Relaxed crystal structures

MnAlZrO5 (P4mm), relaxed in r2SCAN+U:
{"group": "P4mm", "cell": {"a": 3.643, "c": 7.731}, "sites": [["Mn", "1a", 0, 0, 0], ["Al", "1b", 0.5, 0.5, 0.2302], ["Zr", "1b", 0.5, 0.5, 0.7015], ["O", "1b", 0.5, 0.5, 0.4539], ["O", "2c", 0.5, 0, 0.1514], ["O", "2c", 0.5, 0, 0.8169]]}

MnAlZrO5 (Pbam), relaxed in r2SCAN+U:
{"group": "Pbam", "cell": {"a": 7.038, "b": 8.15, "c": 5.619}, "sites": [["Zr", "4g", 0.1417, 0.1753, 0], ["Al", "4f", 0, 0.5, 0.2589], ["Mn", "4h", 0.404, 0.3458, 0.5], ["O", "4e", 0, 0, 0.2572], ["O", "4g", 0.1621, 0.4323, 0], ["O", "4h", 0.1404, 0.4112, 0.5], ["O", "8i", 0.3735, 0.2025, 0.232]]}

MnAlZrO5 (P21/c), relaxed in r2SCAN+U:
{"group": "P2_1/c", "cell": {"a": 12.193, "b": 5.145, "c": 5.221, "beta": 97.4}, "sites": [["Al", "4e", 0.0863, 0.0115, 0.7106], ["Mn", "4e", 0.1978, -0.0122, 0.2972], ["Zr", "4e", 0.4044, 0.0336, 0.7102], ["O", "4e", 0.0571, 0.8395, 0.3606], ["O", "4e", 0.13, 0.3155, 0.5102], ["O", "4e", 0.2391, 0.8911, 0.6732], ["O", "4e", 0.3383, 0.1204, 0.3101], ["O", "4e", 0.477, 0.7616, 0.9853]]}

MnAlZrO5 (Cmc21), relaxed in r2SCAN+U:
{"group": "Cmc2_1", "cell": {"a": 3.751, "b": 9.619, "c": 10.5}, "sites": [["Zr", "4a", 0, 0.179, 0.25], ["Mn", "4a", 0, 0.1358, 0.5413], ["Al", "4a", 0, 0.1481, 0.9456], ["O", "4a", 0, 0.7565, 0.2786], ["O", "4a", 0, 0.0468, 0.1008], ["O", "4a", 0, 0.0227, 0.3706], ["O", "4a", 0, 0.3095, 0.0678], ["O", "4a", 0, 0.3042, 0.4413]]}

MnAlZrO5 (P21/c), relaxed in r2SCAN+U:
{"group": "P2_1/c", "cell": {"a": 12.674, "b": 4.913, "c": 5.253, "beta": 88.41}, "sites": [["Mn", "4e", 0.0877, 0.0069, 0.6875], ["Al", "4e", 0.2136, 0.9879, 1.2544], ["Zr", "4e", 0.3914, -0.0124, 0.8282], ["O", "4e", 0.0722, 0.8419, 0.3442], ["O", "4e", 0.1446, 0.1998, -0.0263], ["O", "4e", 0.2591, 0.8043, 0.5492], ["O", "4e", 0.3298, 0.1692, 0.1749], ["O", "4e", 0.4781, 0.7292, 0.6048]]}

MnAlZrO5 (P21/c), relaxed in r2SCAN+U:
{"group": "P2_1/c", "cell": {"a": 12.014, "b": 5.146, "c": 5.146, "beta": 91.67}, "sites": [["Al", "4e", 0.0864, 0.0121, 0.6895], ["Mn", "4e", 0.2017, 0.986, 0.2421], ["Zr", "4e", 0.4027, 0.0305, 0.7501], ["O", "4e", 0.0605, 0.8407, 0.3495], ["O", "4e", 0.1275, 0.1899, 0.9805], ["O", "4e", 0.2424, 0.8964, 0.6351], ["O", "4e", 0.3376, 0.1088, 0.1416], ["O", "4e", 0.4793, 0.7624, 0.498]]}

MnAlZrO5 (P21/c), relaxed in r2SCAN+U:
{"group": "P2_1/c", "cell": {"a": 24.274, "b": 5.118, "c": 5.205, "beta": 90.88}, "sites": [["Al", "4e", 0.0426, -0.004, 0.693], ["Al", "4e", 0.0974, 0.996, 0.2475], ["Mn", "4e", 0.1848, 1.0006, 0.6203], ["Mn", "4e", 0.2455, 0.0068, 0.1763], ["Zr", "4e", 0.3457, 0.9677, 0.6661], ["Zr", "4e", 0.4417, 0.0358, 0.1607], ["O", "4e", 0.0261, 0.853, 0.3286], ["O", "4e", 0.0719, 0.1939, 0.9673], ["O", "4e", 0.1103, 0.8404, 0.6004], ["O", "4e", 0.1697, 0.1287, 0.2807], ["O", "4e", 0.211, 0.8335, 0.9043], ["O", "4e", 0.2676, 0.1095, 0.5306], ["O", "4e", 0.3131, 0.8884, 0.0585], ["O", "4e", 0.3839, 0.2399, 0.4169], ["O", "4e", 0.4044, 0.7606, 0.4117], ["O", "4e", 0.4829, 0.1429, 0.8094]]}

MnAlZrO5 (Cc), relaxed in r2SCAN+U:
{"group": "Cc", "cell": {"a": 10.038, "b": 5.144, "c": 7.051, "beta": 108.46}, "sites": [["Zr", "4a", 0, 0.0046, 0], ["Mn", "4a", 0.1411, 0.4948, 0.2128], ["Al", "4a", 0.8683, 0.502, 0.2603], ["O", "4a", 0.9086, 0.356, 0.0308], ["O", "4a", 0.1024, 0.3439, 0.4406], ["O", "4a", 0.3278, 0.3197, 0.8283], ["O", "4a", 0.7011, 0.3395, 0.6486], ["O", "4a", 1.0032, 0.772, 0.2427]]}

MnAlZrO5 (P21/c), relaxed in r2SCAN+U:
{"group": "P2_1/c", "cell": {"a": 24.603, "b": 5.105, "c": 5.282, "beta": 98.04}, "sites": [["Al", "4e", 0.0424, -0.0026, 0.7184], ["Al", "4e", 0.0962, -0.0039, 0.303], ["Mn", "4e", 0.184, -0.0007, 0.7232], ["Mn", "4e", 0.2422, 0.0101, 0.3177], ["Zr", "4e", 0.3468, 0.9633, 0.719], ["Zr", "4e", 0.4419, 0.0376, 0.2988], ["O", "4e", 0.026, 0.8518, 0.3436], ["O", "4e", 0.071, 0.1942, 0.0094], ["O", "4e", 0.1097, 0.8399, 0.6656], ["O", "4e", 0.1675, 0.1289, 0.377], ["O", "4e", 0.2114, 0.8362, 0.0213], ["O", "4e", 0.2651, 0.1204, 0.6675], ["O", "4e", 0.3123, 0.8723, 0.3291], ["O", "4e", 0.3836, 0.2366, -0.0063], ["O", "4e", 0.4057, 0.7533, 0.033], ["O", "4e", 0.4846, 0.1621, 0.6622]]}

MnAlZrO5 (P21/c), relaxed in r2SCAN+U:
{"group": "P2_1/c", "cell": {"a": 24.997, "b": 5.054, "c": 5.25, "beta": 97.09}, "sites": [["Mn", "4e", 0.0451, 0.0011, 0.7205], ["Mn", "4e", 0.1095, 0.9943, 0.3176], ["Al", "4e", 0.1973, -0.003, 0.7224], ["Al", "4e", 0.2483, 0.011, 0.3028], ["Zr", "4e", 0.3483, 0.9641, 0.7302], ["Zr", "4e", 0.4426, 0.0368, 0.3038], ["O", "4e", 0.035, 0.8424, 0.3747], ["O", "4e", 0.0732, 0.1828, 0.0272], ["O", "4e", 0.1282, 0.8688, 0.6577], ["O", "4e", 0.1822, 0.1639, 0.3624], ["O", "4e", 0.2214, 0.8054, 0.0159], ["O", "4e", 0.2675, 0.1496, 0.6764], ["O", "4e", 0.3141, 0.8709, 0.343], ["O", "4e", 0.3852, 0.2363, 1.0023], ["O", "4e", 0.4065, 0.7518, 0.0415], ["O", "4e", 0.4846, 0.1598, 0.6657]]}

MnAlZrO5 (Cc), relaxed in r2SCAN+U:
{"group": "Cc", "cell": {"a": 62.147, "b": 5.026, "c": 5.278, "beta": 95.46}, "sites": [["Mn", "4a", 0.0181, 0.7559, 0.718], ["Mn", "4a", 0.9822, 0.7474, 0.2868], ["Mn", "4a", 0.044, 0.7418, 0.3059], ["Mn", "4a", 0.9564, 0.7559, 0.6971], ["Mn", "4a", 0.0801, 0.7547, 0.6792], ["Al", "4a", 0.9212, 0.7524, 0.3064], ["Al", "4a", 0.9007, 0.7406, 0.732], ["Al", "4a", 0.1025, 0.7453, 0.2667], ["Al", "4a", 0.1361, 0.7553, 0.68], ["Al", "4a", 0.1568, 0.7389, 0.2546], ["Zr", "4a", 0.8606, 0.7838, 0.317], ["Zr", "4a", 0.8223, 0.7186, 0.7568], ["Zr", "4a", 0.1968, 0.7821, 0.6688], ["Zr", "4a", 0.2355, 0.7274, 0.2261], ["Zr", "4a", 0.2772, 0.7273, 0.8599], ["O", "4a", 0.0149, 0.5905, 0.3735], ["O", "4a", 0.9864, 0.9099, 0.6307], ["O", "4a", 0.03, 0.9339, 0.0254], ["O", "4a", 0.971, 0.5662, 0.9801], ["O", "4a", 0.0525, 0.6142, 0.6425], ["O", "4a", 0.9488, 0.8826, 0.3617], ["O", "4a", 0.9271, 0.5856, 0.6635], ["O", "4a", 0.9114, 0.9451, 1.0165], ["O", "4a", 0.8929, 0.599, 0.3613], ["O", "4a", 0.8742, 0.8796, 0.6989], ["O", "4a", 0.8451, 0.5139, 0.0538], ["O", "4a", 0.8373, 1.0054, 1.005], ["O", "4a", 0.8038, 0.5366, 0.4429], ["O", "4a", 0.074, 0.8837, 0.3212], ["O", "4a", 0.0927, 0.5592, -0.0232], ["O", "4a", 0.1085, 0.9086, 0.6249], ["O", "4a", 0.13, 0.5945, 0.3189], ["O", "4a", 0.1459, 0.9431, -0.0289], ["O", "4a", 0.1642, 0.6006, 0.6253], ["O", "4a", 0.1831, 0.8789, 0.2867], ["O", "4a", 0.2124, 0.5188, 0.9437], ["O", "4a", 0.2198, 1.0059, -0.0325], ["O", "4a", 0.2543, 0.5442, 0.5344], ["O", "4a", 0.2619, 1.0559, 0.6637], ["O", "4a", 0.2953, 0.5388, 0.1801]]}

MnAlZrO5 (Cmc21), relaxed in HSE06:
{"group": "Cmc2_1", "cell": {"a": 3.74, "b": 9.589, "c": 10.472}, "sites": [["Zr", "4a", 0, 0.1792, 0.25], ["Mn", "4a", 0, 0.1345, 0.54], ["Al", "4a", 0, 0.1487, 0.9464], ["O", "4a", 0, 0.7553, 0.2793], ["O", "4a", 0, 0.0457, 0.1016], ["O", "4a", 0, 0.0231, 0.3718], ["O", "4a", 0, 0.309, 0.0693], ["O", "4a", 0, 0.3025, 0.4414]]}

MnAlZrO5 (P21/c), relaxed in HSE06:
{"group": "P2_1/c", "cell": {"a": 24.484, "b": 5.098, "c": 5.276, "beta": 97.76}, "sites": [["Mn", "4e", 0.0456, -0.0046, 0.6975], ["Mn", "4e", 0.1052, 1.0016, 0.2972], ["Al", "4e", 0.1936, 0.9976, 0.7111], ["Al", "4e", 0.2452, 0.0122, 0.2899], ["Zr", "4e", 0.3467, 0.9624, 0.7227], ["Zr", "4e", 0.4419, 0.0379, 0.3008], ["O", "4e", 0.03, 0.8695, 0.3546], ["O", "4e", 0.0739, 0.1604, -0.0011], ["O", "4e", 0.122, 0.8791, 0.6412], ["O", "4e", 0.1789, 0.1631, 0.3476], ["O", "4e", 0.2169, 0.8062, 0.0061], ["O", "4e", 0.2653, 0.1486, 0.6694], ["O", "4e", 0.3117, 0.8669, 0.3387], ["O", "4e", 0.3837, 0.2363, -0.0052], ["O", "4e", 0.4056, 0.7521, 0.0383], ["O", "4e", 0.4852, 0.1688, 0.6564]]}

MnAlZrO5 (P-1), relaxed in r2SCAN+U:
{"group": "P-1", "cell": {"a": 7.421, "b": 7.431, "c": 7.766, "alpha": 90.71, "beta": 103.46, "gamma": 118.57}, "sites": [["Mn", "1a", 0, 0, 0], ["Mn", "1c", 0, 0.5, 0], ["Mn", "2i", 0.1454, 0.398, 0.668], ["Al", "2i", 0.1975, 0.8654, 0.7398], ["Al", "2i", 0.4728, 0.6868, 0.0346], ["Zr", "2i", 0.3334, 0.7827, 0.3608], ["Zr", "2i", 0.361, 0.3256, 0.296], ["O", "2i", 0.0264, 0.123, 0.2299], ["O", "2i", 0.0352, 0.7149, 0.1753], ["O", "2i", 0.1138, 0.7317, 0.5187], ["O", "2i", 0.2544, 0.7069, 0.8773], ["O", "2i", 0.2565, 0.5316, 0.1587], ["O", "2i", 0.2965, 0.1589, 0.054], ["O", "2i", 0.3242, 0.5022, 0.5036], ["O", "2i", 0.405, 0.4699, 0.84], ["O", "2i", 0.4146, 0.0967, 0.404], ["O", "2i", 0.425, 0.1103, 0.7713]]}

GaAlZrO5 (P-1), no spin, relaxed in r2SCAN+U:
{"group": "P-1", "cell": {"a": 7.447, "b": 7.402, "c": 7.712, "alpha": 90.41, "beta": 103.57, "gamma": 118.95}, "sites": [["Ga", "1a", 0, 0, 0], ["Ga", "1c", 0, 0.5, 0], ["Ga", "2i", 0.144, 0.4116, 0.6884], ["Al", "2i", 0.1858, 0.8587, 0.7279], ["Al", "2i", 0.4779, 0.6873, 0.0344], ["Zr", "2i", 0.3351, 0.7873, 0.3566], ["Zr", "2i", 0.3618, 0.3315, 0.302], ["O", "2i", 0.0266, 0.1234, 0.2319], ["O", "2i", 0.045, 0.7352, 0.1559], ["O", "2i", 0.1034, 0.7343, 0.5027], ["O", "2i", 0.222, 0.6706, 0.8499], ["O", "2i", 0.2616, 0.5384, 0.1562], ["O", "2i", 0.2996, 0.1628, 0.0597], ["O", "2i", 0.322, 0.5077, 0.5027], ["O", "2i", 0.4027, 0.4612, 0.8373], ["O", "2i", 0.4129, 0.0987, 0.4115], ["O", "2i", 0.4298, 0.0944, 0.786]]}

GaAlZrO5 (P21/c), no spin, relaxed in r2SCAN+U:
{"group": "P2_1/c", "cell": {"a": 24.607, "b": 5.016, "c": 5.27, "beta": 96.79}, "sites": [["Ga", "4e", 0.043, 0.0013, 0.7174], ["Ga", "4e", 0.1054, 0.9965, 0.3021], ["Al", "4e", 0.1909, -0.0071, 0.7307], ["Al", "4e", 0.2441, 0.0133, 0.3121], ["Zr", "4e", 0.3454, 0.9646, 0.7353], ["Zr", "4e", 0.4416, 0.0366, 0.3064], ["O", "4e", 0.0295, 0.8477, 0.3526], ["O", "4e", 0.0738, 0.1956, 0.0119], ["O", "4e", 0.1203, 0.8554, 0.6712], ["O", "4e", 0.1768, 0.1628, 0.3707], ["O", "4e", 0.2159, 0.806, 0.0262], ["O", "4e", 0.2631, 0.1486, 0.6831], ["O", "4e", 0.3106, 0.8706, 0.3502], ["O", "4e", 0.3832, 0.2363, 1.0058], ["O", "4e", 0.4046, 0.7499, 0.0473], ["O", "4e", 0.4855, 0.173, 0.6558]]}
